Relaxed structures from a DFT study of gaseous BCl3; name: boron trichloride

They can include metastable forms and fragments. An ion may have rearranged or come apart. Learned potentials proposed many of the starting structures.

The cation of BCl3 (1 B and 3 Cl atoms, charge +1, doublet), relaxed in ωB97X-D3(BJ):
4
pbc="F F F"
B -0.066 -0.079 0.149
Cl 0.874 -0.7 -1.209
Cl -0.131 1.577 -0.456
Cl -0.676 -0.798 1.516

The anion of BCl3 (1 B and 3 Cl atoms, charge -1, doublet), relaxed in ωB97X-D3(BJ):
4
pbc="F F F"
B -0.38 -0.012 -0.117
Cl 0.569 -1.086 -1.285
Cl 0.146 1.758 -0.212
Cl -0.336 -0.66 1.614
